Relaxed structures from a DFT study of Zn at the Σ5 (210)[001] symmetric tilt grain boundary in bcc Mo

They can include metastable forms and reference structures, such as a clean host or a free molecule. Learned potentials proposed many of the starting structures, and made any amorphous part.

A periodic cell (145 Mo and 1 Zn atoms), relaxed in r2SCAN with the first 21 atoms held:
146
Lattice="12.6031 0 0 0 7.0453 0 0 0 26.1918" pbc="T T T"
Mo 9.452 1.679 0
Mo 4.401 1.765 0.131
Mo 6.965 1.769 0.29
Mo 2.405 4.184 1.033
Mo 5.536 4.225 1.046
Mo 8.645 4.182 1.039
Mo 11.814 4.15 1.012
Mo 0.781 6.439 1.406
Mo 10.29 6.401 1.434
Mo 7.126 6.347 1.508
Mo 3.927 6.376 1.476
Mo 11.779 6.347 24.684
Mo 2.375 6.376 24.716
Mo 5.52 6.439 24.786
Mo 8.614 6.401 24.758
Mo 0.765 4.225 25.146
Mo 3.897 4.184 25.158
Mo 7.091 4.15 25.18
Mo 10.26 4.182 25.152
Mo 11.94 1.769 25.902
Mo 1.901 1.765 26.061
Mo 11.823 1.419 2.275
Mo 2.429 1.406 2.366
Mo 5.534 1.389 2.485
Mo 8.664 1.395 2.453
Mo 0.815 3.527 3.029
Mo 10.244 3.527 3.043
Mo 3.978 3.535 3.068
Mo 7.098 3.531 3.092
Mo 2.384 5.665 3.698
Mo 5.534 5.656 3.742
Mo 8.686 5.655 3.723
Mo 11.838 5.668 3.663
Mo 0.804 0.694 4.401
Mo 10.268 0.693 4.429
Mo 3.953 0.699 4.453
Mo 7.109 0.697 4.465
Mo 2.38 2.833 5.132
Mo 11.832 2.831 5.107
Mo 5.533 2.838 5.197
Mo 8.682 2.833 5.175
Mo 0.808 4.939 5.812
Mo 3.959 4.941 5.844
Mo 10.259 4.934 5.823
Mo 7.11 4.949 5.866
Mo 2.382 0.003 6.532
Mo 11.833 0.002 6.508
Mo 5.532 0.003 6.581
Mo 8.688 0.002 6.562
Mo 0.805 2.106 7.224
Mo 3.956 2.114 7.274
Mo 7.106 2.119 7.276
Mo 10.257 2.109 7.254
Mo 2.384 4.215 7.921
Mo 11.833 4.213 7.901
Mo 5.533 4.218 7.975
Mo 8.685 4.215 7.951
Mo 0.805 6.358 8.629
Mo 10.257 6.355 8.643
Mo 3.966 6.357 8.666
Mo 7.107 6.371 8.7
Mo 2.379 1.388 9.376
Mo 5.528 1.383 9.444
Mo 8.688 1.389 9.417
Mo 11.835 1.388 9.359
Mo 0.794 3.52 10
Mo 3.933 3.526 10.046
Mo 10.277 3.521 10.024
Mo 7.108 3.528 10.056
Mo 2.363 5.657 10.638
Mo 11.836 5.665 10.62
Mo 8.757 5.637 10.702
Mo 5.477 5.617 10.774
Mo 0.814 0.707 11.583
Mo 10.163 0.671 11.628
Mo 4.048 0.653 11.654
Zn 7.084 0.604 11.973
Mo 11.835 2.825 12.043
Mo 2.344 2.853 12.049
Mo 5.499 2.949 12.083
Mo 8.705 2.933 12.072
Mo 0.708 5.265 12.79
Mo 10.77 5.279 12.991
Mo 3.193 5.331 13.077
Mo 8.28 5.29 13.219
Mo 5.678 5.281 13.351
Mo 7.077 2.825 14.145
Mo 0.788 2.889 14.104
Mo 3.968 2.861 14.135
Mo 10.196 2.863 14.132
Mo 2.309 0.63 14.522
Mo 11.837 0.608 14.499
Mo 8.695 0.68 14.639
Mo 5.454 0.701 14.658
Mo 0.779 5.624 15.356
Mo 10.181 5.642 15.483
Mo 3.946 5.654 15.538
Mo 7.074 5.681 15.567
Mo 2.361 3.522 16.131
Mo 11.789 3.521 16.122
Mo 5.513 3.531 16.184
Mo 8.625 3.527 16.171
Mo 0.767 1.378 16.754
Mo 3.923 1.397 16.818
Mo 10.218 1.388 16.797
Mo 7.07 1.402 16.854
Mo 2.338 6.357 17.517
Mo 11.801 6.354 17.5
Mo 5.497 6.352 17.569
Mo 8.648 6.351 17.557
Mo 0.772 4.217 18.204
Mo 10.224 4.217 18.239
Mo 3.921 4.218 18.266
Mo 7.071 4.218 18.295
Mo 2.344 2.116 18.92
Mo 8.646 2.11 18.947
Mo 11.797 2.113 18.91
Mo 5.494 2.11 18.96
Mo 0.771 0.004 19.603
Mo 10.222 0.003 19.631
Mo 3.917 0.006 19.657
Mo 7.07 0.003 19.688
Mo 2.346 4.946 20.345
Mo 11.8 4.945 20.328
Mo 5.497 4.938 20.384
Mo 8.649 4.938 20.372
Mo 0.769 2.837 20.992
Mo 10.221 2.834 21.022
Mo 3.917 2.836 21.053
Mo 7.068 2.834 21.086
Mo 2.35 0.699 21.743
Mo 11.798 0.697 21.726
Mo 5.496 0.697 21.79
Mo 8.637 0.694 21.771
Mo 0.771 5.656 22.446
Mo 3.921 5.666 22.493
Mo 7.069 5.67 22.532
Mo 10.221 5.659 22.469
Mo 2.327 3.537 23.122
Mo 11.812 3.53 23.101
Mo 5.489 3.527 23.165
Mo 8.663 3.53 23.15
Mo 0.766 1.388 23.707
Mo 10.241 1.397 23.74
Mo 3.868 1.409 23.821
Mo 7.08 1.422 23.918

A slab (145 Mo and 1 Zn atoms), relaxed in r2SCAN with the first 21 atoms held:
146
Lattice="12.6031 0 0 0 7.0453 0 0 0 38.36" pbc="T T F"
Mo 2.376 6.385 17.696
Mo 5.518 6.445 17.735
Mo 8.611 6.407 17.716
Mo 11.773 6.369 17.674
Mo 0.765 4.234 18.107
Mo 3.894 4.19 18.112
Mo 7.087 4.167 18.13
Mo 10.257 4.192 18.113
Mo 11.947 1.785 18.876
Mo 1.913 1.766 19.008
Mo 9.458 1.677 19.153
Mo 4.397 1.759 19.28
Mo 6.964 1.787 19.431
Mo 2.398 4.194 20.187
Mo 5.528 4.236 20.19
Mo 8.638 4.195 20.188
Mo 11.805 4.174 20.171
Mo 0.776 6.447 20.563
Mo 3.915 6.391 20.597
Mo 7.118 6.372 20.633
Mo 10.282 6.41 20.575
Mo 5.481 4.861 6.501
Mo 8.65 4.859 6.498
Mo 0.767 2.691 7.14
Mo 3.971 2.864 7.114
Mo 7.067 2.868 7.061
Mo 10.162 2.866 7.11
Mo 2.328 0.791 7.703
Mo 5.485 0.785 7.722
Mo 8.649 0.784 7.717
Mo 11.809 0.792 7.7
Mo 7.066 5.637 8.321
Mo 3.933 5.656 8.336
Mo 10.202 5.657 8.331
Mo 0.767 5.748 8.421
Mo 2.34 3.551 9.049
Mo 11.796 3.553 9.045
Mo 5.493 3.529 9.121
Mo 8.641 3.528 9.117
Mo 0.767 1.427 9.795
Mo 3.904 1.415 9.778
Mo 7.067 1.397 9.783
Mo 10.231 1.415 9.772
Mo 2.331 6.348 10.46
Mo 5.479 6.348 10.504
Mo 8.655 6.348 10.498
Mo 11.806 6.349 10.456
Mo 0.767 4.239 11.177
Mo 3.911 4.247 11.19
Mo 7.066 4.249 11.216
Mo 10.224 4.248 11.18
Mo 2.346 2.127 11.892
Mo 5.497 2.127 11.915
Mo 8.636 2.127 11.911
Mo 11.791 2.127 11.886
Mo 0.77 0.017 12.575
Mo 3.926 0.02 12.604
Mo 7.065 0.026 12.629
Mo 10.208 0.019 12.591
Mo 2.346 4.963 13.306
Mo 5.496 4.953 13.33
Mo 8.637 4.954 13.323
Mo 11.792 4.963 13.296
Mo 7.066 2.849 14.027
Mo 0.768 2.856 13.96
Mo 3.92 2.854 13.999
Mo 10.214 2.856 13.979
Mo 2.351 0.712 14.714
Mo 5.496 0.71 14.737
Mo 8.632 0.707 14.725
Mo 11.792 0.712 14.7
Mo 0.769 5.675 15.411
Mo 3.923 5.68 15.442
Mo 10.214 5.674 15.427
Mo 7.065 5.684 15.47
Mo 5.485 3.544 16.111
Mo 8.659 3.546 16.103
Mo 2.324 3.555 16.086
Mo 11.807 3.55 16.072
Mo 0.764 1.406 16.667
Mo 10.239 1.411 16.7
Mo 3.874 1.421 16.77
Mo 7.082 1.431 16.866
Mo 11.809 1.437 21.442
Mo 2.418 1.423 21.523
Mo 5.529 1.41 21.632
Mo 8.658 1.415 21.605
Mo 0.803 3.543 22.18
Mo 7.089 3.548 22.227
Mo 3.968 3.559 22.216
Mo 10.235 3.555 22.201
Mo 11.83 5.689 22.835
Mo 2.369 5.684 22.86
Mo 5.524 5.677 22.885
Mo 8.679 5.679 22.874
Mo 0.796 0.715 23.565
Mo 3.941 0.713 23.581
Mo 7.102 0.716 23.609
Mo 10.263 0.71 23.569
Mo 2.37 2.855 24.296
Mo 5.526 2.865 24.339
Mo 8.679 2.861 24.325
Mo 11.83 2.854 24.277
Mo 0.796 4.949 24.958
Mo 3.945 4.968 25
Mo 7.103 4.962 24.993
Mo 10.257 4.963 24.99
Mo 2.365 0.028 25.695
Mo 5.526 0.027 25.717
Mo 8.682 0.026 25.71
Mo 11.834 0.028 25.68
Mo 0.798 2.143 26.401
Mo 3.945 2.122 26.398
Mo 7.103 2.138 26.419
Mo 10.257 2.121 26.391
Mo 2.373 4.254 27.098
Mo 5.529 4.254 27.127
Mo 8.676 4.253 27.121
Mo 11.829 4.253 27.09
Mo 7.102 6.348 27.821
Mo 0.798 6.353 27.764
Mo 3.959 6.357 27.84
Mo 10.243 6.356 27.833
Mo 2.373 1.418 28.528
Mo 5.535 1.42 28.536
Mo 8.67 1.42 28.53
Mo 11.829 1.417 28.523
Mo 3.951 3.53 29.183
Mo 10.252 3.529 29.178
Mo 0.8 3.557 29.221
Mo 7.102 3.573 29.255
Mo 2.393 5.677 29.93
Mo 11.81 5.675 29.925
Mo 5.533 5.676 29.98
Mo 8.672 5.675 29.977
Mo 0.8 0.713 30.585
Mo 3.972 0.84 30.616
Mo 7.102 0.758 30.559
Mo 10.232 0.84 30.611
Mo 2.35 2.845 31.225
Mo 11.853 2.842 31.223
Mo 5.477 2.863 31.203
Mo 8.728 2.861 31.2
Mo 3.854 4.857 31.779
Mo 10.35 4.857 31.775
Zn 0.798 4.979 31.981

A slab (145 Mo and 1 Zn atoms), relaxed in r2SCAN with the first 21 atoms held:
146
Lattice="12.6031 0 0 0 7.0453 0 0 0 38.36" pbc="T T F"
Mo 2.376 6.385 17.696
Mo 5.518 6.445 17.735
Mo 8.611 6.407 17.716
Mo 11.773 6.369 17.674
Mo 0.765 4.234 18.107
Mo 3.894 4.19 18.112
Mo 7.087 4.167 18.13
Mo 10.257 4.192 18.113
Mo 11.947 1.785 18.876
Mo 1.913 1.766 19.008
Mo 9.458 1.677 19.153
Mo 4.397 1.759 19.28
Mo 6.964 1.787 19.431
Mo 2.398 4.194 20.187
Mo 5.528 4.236 20.19
Mo 8.638 4.195 20.188
Mo 11.805 4.174 20.171
Mo 0.776 6.447 20.563
Mo 3.915 6.391 20.597
Mo 7.118 6.372 20.633
Mo 10.282 6.41 20.575
Mo 5.488 4.87 6.505
Mo 8.644 4.869 6.502
Zn 0.769 2.822 7.059
Mo 3.954 2.882 7.134
Mo 7.067 2.854 7.059
Mo 10.181 2.885 7.13
Mo 5.501 0.79 7.71
Mo 8.635 0.789 7.706
Mo 2.373 0.705 7.762
Mo 11.764 0.705 7.759
Mo 7.067 5.631 8.333
Mo 3.935 5.685 8.329
Mo 10.202 5.686 8.324
Mo 0.768 5.717 8.411
Mo 5.495 3.508 9.111
Mo 8.641 3.507 9.108
Mo 2.358 3.584 9.081
Mo 11.779 3.585 9.077
Mo 0.767 1.448 9.734
Mo 3.895 1.403 9.777
Mo 7.067 1.402 9.782
Mo 10.241 1.404 9.77
Mo 2.326 6.349 10.477
Mo 5.476 6.344 10.504
Mo 8.659 6.344 10.498
Mo 11.812 6.349 10.473
Mo 0.768 4.243 11.18
Mo 3.91 4.251 11.186
Mo 7.067 4.25 11.226
Mo 10.226 4.252 11.177
Mo 2.345 2.127 11.89
Mo 5.496 2.125 11.916
Mo 8.638 2.124 11.911
Mo 11.793 2.125 11.885
Mo 0.77 0.027 12.564
Mo 3.926 0.019 12.605
Mo 7.065 0.033 12.629
Mo 10.208 0.018 12.592
Mo 2.345 4.959 13.306
Mo 5.498 4.952 13.335
Mo 8.635 4.953 13.328
Mo 11.795 4.959 13.296
Mo 7.066 2.848 14.028
Mo 0.768 2.858 13.96
Mo 3.921 2.855 13.993
Mo 10.214 2.857 13.973
Mo 2.351 0.711 14.714
Mo 5.497 0.709 14.739
Mo 8.631 0.706 14.728
Mo 11.792 0.711 14.699
Mo 0.769 5.677 15.409
Mo 3.923 5.68 15.442
Mo 10.214 5.674 15.428
Mo 7.065 5.681 15.464
Mo 5.487 3.542 16.117
Mo 8.659 3.544 16.108
Mo 2.324 3.556 16.085
Mo 11.808 3.552 16.071
Mo 0.764 1.407 16.666
Mo 10.242 1.411 16.699
Mo 3.873 1.422 16.768
Mo 7.083 1.428 16.862
Mo 11.807 1.436 21.444
Mo 2.417 1.423 21.524
Mo 5.528 1.41 21.632
Mo 8.655 1.414 21.605
Mo 0.802 3.542 22.18
Mo 7.088 3.55 22.226
Mo 3.968 3.557 22.211
Mo 10.234 3.552 22.195
Mo 11.829 5.688 22.835
Mo 2.368 5.683 22.859
Mo 5.521 5.678 22.887
Mo 8.68 5.679 22.876
Mo 0.795 0.711 23.564
Mo 3.939 0.713 23.581
Mo 7.102 0.715 23.604
Mo 10.263 0.71 23.568
Mo 2.369 2.856 24.296
Mo 5.522 2.864 24.34
Mo 8.679 2.86 24.326
Mo 11.828 2.855 24.278
Mo 0.795 4.948 24.959
Mo 3.942 4.964 24.991
Mo 7.101 4.963 24.992
Mo 10.257 4.959 24.981
Mo 2.364 0.03 25.695
Mo 5.521 0.027 25.721
Mo 8.682 0.025 25.714
Mo 11.832 0.03 25.68
Mo 0.796 2.135 26.387
Mo 3.942 2.124 26.4
Mo 7.101 2.133 26.417
Mo 10.257 2.124 26.394
Mo 2.371 4.255 27.099
Mo 5.529 4.255 27.124
Mo 8.672 4.254 27.118
Mo 11.826 4.254 27.092
Mo 0.796 6.348 27.771
Mo 7.1 6.347 27.823
Mo 3.958 6.353 27.828
Mo 10.241 6.351 27.821
Mo 2.376 1.409 28.536
Mo 5.535 1.427 28.534
Mo 8.666 1.426 28.529
Mo 11.822 1.408 28.531
Mo 0.798 3.533 29.182
Mo 3.951 3.528 29.197
Mo 10.248 3.527 29.192
Mo 7.1 3.57 29.245
Mo 2.378 5.657 29.971
Mo 5.526 5.7 29.957
Mo 8.673 5.699 29.953
Mo 11.82 5.655 29.967
Mo 0.797 0.772 30.571
Mo 3.967 0.806 30.609
Mo 7.1 0.768 30.574
Mo 10.231 0.805 30.604
Mo 5.473 2.875 31.191
Mo 8.727 2.874 31.189
Mo 2.351 2.885 31.271
Mo 11.847 2.883 31.269
Mo 3.909 4.894 31.8
Mo 10.29 4.895 31.796
Mo 0.795 4.777 31.853

A slab (145 Mo and 1 Zn atoms), relaxed in r2SCAN with the first 21 atoms held:
146
Lattice="12.6031 0 0 0 7.0453 0 0 0 38.36" pbc="T T F"
Mo 2.376 6.385 17.696
Mo 5.518 6.445 17.735
Mo 8.611 6.407 17.716
Mo 11.773 6.369 17.674
Mo 0.765 4.234 18.107
Mo 3.894 4.19 18.112
Mo 7.087 4.167 18.13
Mo 10.257 4.192 18.113
Mo 11.947 1.785 18.876
Mo 1.913 1.766 19.008
Mo 9.458 1.677 19.153
Mo 4.397 1.759 19.28
Mo 6.964 1.787 19.431
Mo 2.398 4.194 20.187
Mo 5.528 4.236 20.19
Mo 8.638 4.195 20.188
Mo 11.805 4.174 20.171
Mo 0.776 6.447 20.563
Mo 3.915 6.391 20.597
Mo 7.118 6.372 20.633
Mo 10.282 6.41 20.575
Mo 8.636 4.857 6.519
Mo 7.102 2.844 7.117
Mo 10.176 2.85 7.115
Mo 0.751 2.719 7.158
Mo 3.94 2.718 7.164
Mo 2.344 0.807 7.708
Mo 5.485 0.767 7.742
Mo 8.642 0.833 7.696
Mo 11.802 0.769 7.725
Mo 7.089 5.635 8.333
Mo 10.193 5.641 8.326
Mo 0.749 5.74 8.409
Mo 3.938 5.735 8.417
Mo 2.344 3.55 9.034
Mo 11.802 3.563 9.047
Mo 8.641 3.535 9.123
Mo 5.486 3.561 9.063
Mo 0.776 1.424 9.798
Mo 3.912 1.422 9.812
Mo 7.055 1.412 9.791
Mo 10.227 1.414 9.779
Mo 2.344 6.351 10.447
Mo 5.483 6.351 10.493
Mo 8.64 6.352 10.463
Mo 11.804 6.353 10.473
Mo 0.771 4.24 11.174
Mo 3.915 4.239 11.191
Mo 7.059 4.245 11.207
Mo 10.223 4.249 11.189
Mo 2.346 2.128 11.898
Mo 5.495 2.136 11.907
Mo 8.639 2.125 11.913
Mo 11.79 2.136 11.888
Mo 0.768 0.016 12.582
Mo 3.926 0.016 12.604
Mo 7.064 0.022 12.627
Mo 10.211 0.021 12.597
Mo 2.346 4.969 13.298
Mo 5.495 4.957 13.328
Mo 8.638 4.963 13.309
Mo 11.792 4.964 13.298
Mo 0.766 2.858 13.964
Mo 3.921 2.853 14.002
Mo 7.066 2.853 14.026
Mo 10.214 2.857 13.983
Mo 2.35 0.715 14.718
Mo 5.496 0.714 14.735
Mo 8.632 0.709 14.724
Mo 11.791 0.714 14.694
Mo 0.768 5.674 15.416
Mo 3.923 5.682 15.441
Mo 10.214 5.676 15.432
Mo 7.065 5.688 15.474
Mo 5.486 3.546 16.111
Mo 11.807 3.549 16.069
Mo 2.324 3.557 16.083
Mo 8.657 3.55 16.095
Mo 0.763 1.405 16.671
Mo 10.237 1.412 16.702
Mo 3.874 1.421 16.771
Mo 7.081 1.435 16.866
Mo 11.808 1.435 21.446
Mo 2.418 1.423 21.526
Mo 5.528 1.409 21.632
Mo 8.656 1.414 21.605
Mo 0.802 3.541 22.181
Mo 7.088 3.549 22.225
Mo 3.967 3.555 22.212
Mo 10.235 3.55 22.195
Mo 11.829 5.686 22.836
Mo 2.367 5.682 22.859
Mo 5.521 5.677 22.889
Mo 8.679 5.678 22.877
Mo 0.795 0.712 23.563
Mo 3.938 0.712 23.583
Mo 7.102 0.714 23.603
Mo 10.263 0.71 23.569
Mo 2.369 2.858 24.298
Mo 5.523 2.863 24.339
Mo 8.678 2.858 24.325
Mo 11.828 2.856 24.281
Mo 0.795 4.951 24.963
Mo 3.942 4.962 24.991
Mo 7.101 4.959 24.993
Mo 10.257 4.957 24.98
Mo 2.364 0.032 25.694
Mo 5.52 0.028 25.722
Mo 8.682 0.026 25.714
Mo 11.831 0.032 25.68
Mo 0.796 2.133 26.39
Mo 3.943 2.124 26.399
Mo 7.101 2.133 26.422
Mo 10.255 2.123 26.393
Mo 2.372 4.255 27.106
Mo 5.525 4.258 27.122
Mo 8.675 4.256 27.116
Mo 11.825 4.253 27.098
Mo 0.796 6.344 27.796
Mo 7.1 6.349 27.807
Mo 10.252 6.349 27.812
Mo 3.946 6.351 27.82
Mo 2.375 1.413 28.54
Mo 5.529 1.423 28.541
Mo 8.671 1.422 28.536
Mo 11.822 1.412 28.535
Mo 0.797 3.533 29.192
Mo 3.946 3.527 29.192
Mo 7.099 3.55 29.241
Mo 10.251 3.527 29.186
Mo 5.509 5.7 29.939
Mo 8.689 5.699 29.935
Mo 2.37 5.658 29.99
Mo 11.827 5.656 29.987
Mo 7.1 0.708 30.609
Mo 0.797 0.778 30.578
Mo 3.936 0.804 30.602
Mo 10.261 0.802 30.597
Mo 8.695 2.85 31.22
Mo 5.505 2.851 31.222
Mo 2.362 2.89 31.279
Mo 11.834 2.888 31.276
Mo 0.795 4.817 31.843
Mo 4.003 4.845 31.821
Mo 10.195 4.844 31.817
Zn 7.101 4.958 31.971

A slab (146 Mo and 1 Zn atoms), relaxed in r2SCAN with the first 21 atoms held:
147
Lattice="12.6031 0 0 0 7.0453 0 0 0 38.36" pbc="T T F"
Mo 2.376 6.385 17.696
Mo 5.518 6.445 17.735
Mo 8.611 6.407 17.716
Mo 11.773 6.369 17.674
Mo 0.765 4.234 18.107
Mo 3.894 4.19 18.112
Mo 7.087 4.167 18.13
Mo 10.257 4.192 18.113
Mo 11.947 1.785 18.876
Mo 1.913 1.766 19.008
Mo 9.458 1.677 19.153
Mo 4.397 1.759 19.28
Mo 6.964 1.787 19.431
Mo 2.398 4.194 20.187
Mo 5.528 4.236 20.19
Mo 8.638 4.195 20.188
Mo 11.805 4.174 20.171
Mo 0.776 6.447 20.563
Mo 3.915 6.391 20.597
Mo 7.118 6.372 20.633
Mo 10.282 6.41 20.575
Zn 2.397 4.947 6.407
Mo 5.416 4.834 6.492
Mo 8.617 4.872 6.495
Mo 0.805 2.761 7.13
Mo 3.964 2.838 7.08
Mo 7.059 2.87 7.052
Mo 10.162 2.855 7.114
Mo 2.329 0.747 7.674
Mo 5.52 0.793 7.73
Mo 8.658 0.796 7.705
Mo 11.79 0.756 7.712
Mo 7.091 5.641 8.32
Mo 10.211 5.667 8.331
Mo 0.738 5.733 8.376
Mo 3.971 5.677 8.381
Mo 11.798 3.554 9.041
Mo 2.34 3.533 9.05
Mo 5.5 3.528 9.129
Mo 8.644 3.522 9.111
Mo 0.762 1.414 9.775
Mo 3.909 1.417 9.772
Mo 7.071 1.403 9.78
Mo 10.235 1.413 9.774
Mo 2.332 6.348 10.468
Mo 5.491 6.347 10.518
Mo 8.651 6.346 10.483
Mo 11.794 6.346 10.472
Mo 0.766 4.245 11.167
Mo 3.918 4.249 11.197
Mo 7.069 4.249 11.216
Mo 10.227 4.248 11.18
Mo 2.346 2.128 11.881
Mo 5.496 2.128 11.916
Mo 8.642 2.125 11.911
Mo 11.795 2.127 11.884
Mo 0.774 0.017 12.571
Mo 3.928 0.021 12.601
Mo 7.07 0.027 12.63
Mo 10.214 0.02 12.592
Mo 5.496 4.949 13.333
Mo 2.348 4.96 13.305
Mo 8.641 4.955 13.321
Mo 11.794 4.96 13.299
Mo 0.769 2.856 13.957
Mo 3.92 2.851 14.001
Mo 7.068 2.852 14.027
Mo 10.215 2.856 13.979
Mo 2.351 0.711 14.713
Mo 5.497 0.709 14.737
Mo 8.633 0.707 14.727
Mo 11.792 0.711 14.697
Mo 0.77 5.674 15.41
Mo 3.923 5.68 15.439
Mo 10.216 5.675 15.426
Mo 7.067 5.684 15.472
Mo 5.487 3.543 16.113
Mo 8.661 3.546 16.103
Mo 11.809 3.548 16.072
Mo 2.325 3.553 16.085
Mo 0.765 1.406 16.666
Mo 10.24 1.411 16.7
Mo 3.875 1.42 16.77
Mo 7.083 1.432 16.863
Mo 11.807 1.435 21.444
Mo 2.417 1.422 21.524
Mo 5.528 1.409 21.633
Mo 8.655 1.414 21.605
Mo 0.802 3.542 22.18
Mo 7.088 3.549 22.226
Mo 3.967 3.556 22.212
Mo 10.234 3.551 22.195
Mo 11.829 5.686 22.836
Mo 2.368 5.682 22.859
Mo 5.521 5.676 22.888
Mo 8.68 5.678 22.877
Mo 0.795 0.711 23.564
Mo 3.939 0.712 23.582
Mo 7.102 0.714 23.604
Mo 10.263 0.709 23.569
Mo 2.369 2.855 24.297
Mo 5.522 2.863 24.341
Mo 8.679 2.858 24.326
Mo 11.828 2.854 24.279
Mo 0.795 4.947 24.959
Mo 3.942 4.963 24.992
Mo 7.101 4.962 24.993
Mo 10.257 4.958 24.981
Mo 2.364 0.028 25.695
Mo 5.521 0.026 25.722
Mo 8.682 0.024 25.715
Mo 11.832 0.028 25.681
Mo 0.796 2.134 26.387
Mo 3.942 2.123 26.401
Mo 7.101 2.131 26.417
Mo 10.257 2.122 26.395
Mo 2.371 4.254 27.1
Mo 5.529 4.254 27.125
Mo 8.672 4.253 27.118
Mo 11.826 4.252 27.092
Mo 0.796 6.347 27.771
Mo 7.1 6.345 27.824
Mo 10.241 6.349 27.822
Mo 3.958 6.351 27.829
Mo 2.375 1.408 28.536
Mo 5.535 1.425 28.535
Mo 8.666 1.424 28.53
Mo 11.822 1.407 28.531
Mo 0.798 3.532 29.183
Mo 3.951 3.526 29.197
Mo 10.248 3.526 29.192
Mo 7.1 3.568 29.246
Mo 2.378 5.655 29.972
Mo 5.527 5.698 29.957
Mo 8.673 5.697 29.953
Mo 11.82 5.654 29.968
Mo 0.797 0.77 30.572
Mo 3.967 0.804 30.61
Mo 7.099 0.766 30.575
Mo 10.231 0.803 30.604
Mo 5.474 2.873 31.192
Mo 8.726 2.872 31.19
Mo 2.351 2.884 31.272
Mo 11.846 2.881 31.269
Mo 3.909 4.891 31.801
Mo 10.29 4.893 31.797
Mo 0.795 4.776 31.854

A slab (146 Mo and 1 Zn atoms), relaxed in r2SCAN with the first 21 atoms held:
147
Lattice="12.6031 0 0 0 7.0453 0 0 0 38.36" pbc="T T F"
Mo 2.376 6.385 17.696
Mo 5.518 6.445 17.735
Mo 8.611 6.407 17.716
Mo 11.773 6.369 17.674
Mo 0.765 4.234 18.107
Mo 3.894 4.19 18.112
Mo 7.087 4.167 18.13
Mo 10.257 4.192 18.113
Mo 11.947 1.785 18.876
Mo 1.913 1.766 19.008
Mo 9.458 1.677 19.153
Mo 4.397 1.759 19.28
Mo 6.964 1.787 19.431
Mo 2.398 4.194 20.187
Mo 5.528 4.236 20.19
Mo 8.638 4.195 20.188
Mo 11.805 4.174 20.171
Mo 0.776 6.447 20.563
Mo 3.915 6.391 20.597
Mo 7.118 6.372 20.633
Mo 10.282 6.41 20.575
Mo 5.481 4.864 6.5
Mo 8.65 4.862 6.497
Mo 0.768 2.693 7.139
Mo 3.972 2.866 7.113
Mo 7.067 2.871 7.06
Mo 10.162 2.869 7.109
Mo 2.329 0.793 7.702
Mo 5.486 0.787 7.721
Mo 8.65 0.787 7.716
Mo 11.809 0.794 7.699
Mo 7.067 5.639 8.32
Mo 3.933 5.658 8.335
Mo 10.203 5.66 8.33
Mo 0.767 5.75 8.42
Mo 2.341 3.554 9.048
Mo 11.796 3.555 9.044
Mo 5.494 3.531 9.12
Mo 8.642 3.53 9.116
Mo 0.767 1.429 9.794
Mo 3.904 1.417 9.778
Mo 7.067 1.399 9.782
Mo 10.232 1.417 9.771
Mo 2.331 6.35 10.459
Mo 5.479 6.35 10.503
Mo 8.656 6.35 10.497
Mo 11.806 6.351 10.455
Mo 0.767 4.241 11.176
Mo 3.912 4.249 11.189
Mo 10.224 4.25 11.18
Mo 7.067 4.251 11.216
Mo 2.347 2.129 11.891
Mo 5.497 2.129 11.915
Mo 8.637 2.128 11.91
Mo 11.792 2.128 11.886
Mo 0.77 0.018 12.575
Mo 3.926 0.022 12.603
Mo 7.066 0.027 12.628
Mo 10.208 0.021 12.59
Mo 2.347 4.964 13.306
Mo 5.496 4.954 13.329
Mo 8.637 4.955 13.322
Mo 11.793 4.964 13.296
Mo 0.768 2.857 13.96
Mo 3.921 2.855 13.999
Mo 7.067 2.85 14.026
Mo 10.214 2.857 13.978
Mo 2.351 0.713 14.714
Mo 5.496 0.711 14.736
Mo 8.633 0.708 14.724
Mo 11.792 0.713 14.699
Mo 0.769 5.675 15.411
Mo 3.923 5.681 15.441
Mo 10.214 5.675 15.427
Mo 7.065 5.686 15.47
Mo 5.486 3.545 16.111
Mo 8.66 3.547 16.102
Mo 2.324 3.555 16.085
Mo 11.808 3.551 16.071
Mo 0.764 1.407 16.666
Mo 10.239 1.411 16.7
Mo 3.874 1.421 16.77
Mo 7.082 1.432 16.865
Mo 11.808 1.434 21.443
Mo 2.418 1.421 21.524
Mo 5.528 1.409 21.633
Mo 8.656 1.413 21.604
Mo 0.803 3.541 22.18
Mo 7.088 3.548 22.225
Mo 3.967 3.556 22.213
Mo 10.235 3.55 22.195
Mo 11.83 5.686 22.834
Mo 2.368 5.681 22.861
Mo 5.521 5.676 22.887
Mo 8.68 5.678 22.875
Mo 0.796 0.71 23.565
Mo 3.939 0.711 23.584
Mo 7.101 0.714 23.603
Mo 10.263 0.709 23.566
Mo 2.371 2.853 24.3
Mo 5.522 2.862 24.342
Mo 8.68 2.857 24.321
Mo 11.831 2.853 24.278
Mo 0.797 4.945 24.961
Mo 3.941 4.96 24.995
Mo 7.101 4.96 24.989
Mo 10.258 4.958 24.978
Mo 2.365 0.025 25.701
Mo 5.52 0.022 25.72
Mo 8.683 0.025 25.711
Mo 11.834 0.026 25.677
Mo 0.798 2.133 26.392
Mo 3.94 2.122 26.408
Mo 7.101 2.132 26.412
Mo 10.256 2.123 26.389
Mo 2.372 4.248 27.111
Mo 5.526 4.253 27.128
Mo 8.672 4.251 27.11
Mo 11.829 4.251 27.092
Mo 0.792 6.344 27.77
Mo 3.961 6.349 27.831
Mo 7.101 6.341 27.821
Mo 10.24 6.348 27.817
Mo 2.376 1.401 28.547
Mo 5.541 1.423 28.522
Mo 8.668 1.426 28.529
Mo 11.817 1.407 28.515
Mo 0.79 3.53 29.2
Mo 3.96 3.52 29.218
Mo 10.247 3.526 29.187
Mo 7.102 3.567 29.244
Mo 8.674 5.688 29.945
Mo 2.379 5.631 29.964
Mo 11.816 5.65 29.96
Mo 5.535 5.691 29.958
Mo 0.731 0.745 30.565
Mo 4.018 0.789 30.608
Mo 7.106 0.77 30.558
Mo 10.226 0.81 30.594
Mo 5.496 2.863 31.196
Mo 8.73 2.877 31.197
Mo 2.337 2.871 31.325
Mo 11.829 2.883 31.264
Mo 3.898 4.894 31.83
Mo 10.297 4.878 31.803
Mo 0.806 4.829 31.879
Zn 2.365 0.033 32.514
